Relaxed crystal structures

Rh2SiSe5 (R-3m), relaxed in r2SCAN+rVV10:
{"group": "R-3m", "cell": {"a": 3.502, "c": 49.496}, "sites": [["Rh", "6c", 0, 0, 0.1323], ["Si", "3a", 0, 0, 0], ["Se", "3b", 0, 0, 0.5], ["Se", "6c", 0, 0, 0.2277], ["Se", "6c", 0, 0, 0.3046]]}

Rh2SiSe5 (P2/m), relaxed in r2SCAN+rVV10:
{"group": "P2/m", "cell": {"a": 7.667, "b": 3.635, "c": 12.292, "beta": 103.17}, "sites": [["Rh", "2m", 0.7519, 0, 0.1592], ["Rh", "2n", 0.256, 0.5, 0.159], ["Si", "2n", 0.1642, 0.5, 0.329], ["Se", "2m", 0.0438, 0, 0.1062], ["Se", "2m", 0.4759, 0, 0.2369], ["Se", "2n", 0.6607, 0.5, 0.0265], ["Se", "2n", 0.849, 0.5, 0.2993], ["Se", "2m", 0.2406, 0, 0.449]]}

RhSe2 (Pnnm), relaxed in r2SCAN+rVV10:
{"group": "Pnnm", "cell": {"a": 5.024, "b": 5.977, "c": 3.81}, "sites": [["Rh", "2a", 0, 0, 0], ["Se", "4g", 0.2145, 0.374, 0]]}

Rh2SiSe5 (P-1), relaxed in r2SCAN+rVV10:
{"group": "P-1", "cell": {"a": 9.279, "b": 10.257, "c": 7.273, "alpha": 90.65, "beta": 100.91, "gamma": 105.73}, "sites": [["Rh", "2i", 0.3171, 0.7041, 0.4545], ["Rh", "2i", 0.3057, 0.7016, 0.9515], ["Rh", "2i", 0.1065, 0.3919, 0.6435], ["Rh", "2i", 0.1026, 0.9108, 0.1616], ["Si", "2i", 0.292, 0.0588, 0.7137], ["Si", "2i", 0.2863, 0.3332, 0.1802], ["Se", "2i", 0.0725, 0.1489, 0.1519], ["Se", "2i", 0.1142, 0.6754, 0.1738], ["Se", "2i", 0.3123, 0.4622, 0.9206], ["Se", "2i", 0.3147, 0.9452, 0.9876], ["Se", "2i", 0.0824, 0.1436, 0.6277], ["Se", "2i", 0.1158, 0.6333, 0.6395], ["Se", "2i", 0.3127, 0.4589, 0.4631], ["Se", "2i", 0.3147, 0.9485, 0.4427], ["Se", "2i", 0.494, 0.2385, 0.2417], ["Se", "2i", 0.4944, 0.2592, 0.7561]]}

Rh2SiSe5 (Pnnm), relaxed in r2SCAN+rVV10:
{"group": "Pnnm", "cell": {"a": 8.506, "b": 8.891, "c": 8.664}, "sites": [["Rh", "8h", 0.2569, 0.2395, 0.2381], ["Si", "4g", 0.3488, 0.1428, 0], ["Se", "4g", 0.3607, 0.8616, 0], ["Se", "8h", 0.0059, 0.327, 0.1383], ["Se", "8h", 0.1406, -0.0042, 0.3187]]}

Rh2SiSe5 (Cm), relaxed in r2SCAN+rVV10:
{"group": "Cm", "cell": {"a": 12.538, "b": 3.671, "c": 7.713, "beta": 112.03}, "sites": [["Rh", "2a", 0.5, 0, 0], ["Rh", "2a", -0.0004, 0, 0.4944], ["Si", "2a", 0.6558, 0, 0.9286], ["Se", "2a", 0.0692, 0, 0.2319], ["Se", "2a", 0.9355, 0, 0.7692], ["Se", "2a", 0.6455, 0, 0.6243], ["Se", "2a", 0.3622, 0, 0.3913], ["Se", "2a", 0.297, 0, 0.0414]]}

Rh2SiSe5 (C2/m), relaxed in r2SCAN+rVV10:
{"group": "C2/m", "cell": {"a": 25.213, "b": 3.637, "c": 7.663, "beta": 106.3}, "sites": [["Rh", "4i", 0.0785, 0, 0.7664], ["Rh", "4i", 0.5789, 0, 0.271], ["Si", "4i", 0.6627, 0, 0.1932], ["Se", "4i", 0.0525, 0, 0.0536], ["Se", "4i", 0.1175, 0, 0.4979], ["Se", "4i", 0.513, 0, 0.663], ["Se", "4i", 0.6477, 0, 0.8757], ["Se", "4i", 0.2222, 0, 0.2771]]}

Rh2SiSe5 (Pbam), relaxed in r2SCAN+rVV10:
{"group": "Pbam", "cell": {"a": 7.666, "b": 23.965, "c": 3.636}, "sites": [["Rh", "4g", 0.6938, 0.0795, 0], ["Rh", "4h", 0.198, 0.0794, 0.5], ["Si", "4h", 0.0442, 0.1643, 0.5], ["Se", "4g", 0.0051, 0.053, 0], ["Se", "4g", 0.3893, 0.1184, 0], ["Se", "4h", 0.651, 0.0132, 0.5], ["Se", "4h", 0.7398, 0.1494, 0.5], ["Se", "4g", 0.076, 0.2243, 0]]}

Rh2SiSe5 (P2/m), relaxed in r2SCAN:
{"group": "P2/m", "cell": {"a": 7.693, "b": 3.646, "c": 12.699, "beta": 102.7}, "sites": [["Rh", "2m", 0.7498, 0, 0.1543], ["Rh", "2n", 0.2539, 0.5, 0.1543], ["Si", "2n", 0.1595, 0.5, 0.3187], ["Se", "2m", 0.0426, 0, 0.103], ["Se", "2m", 0.4724, 0, 0.2293], ["Se", "2n", 0.6601, 0.5, 0.0259], ["Se", "2n", 0.8455, 0.5, 0.2899], ["Se", "2m", 0.2335, 0, 0.4347]]}
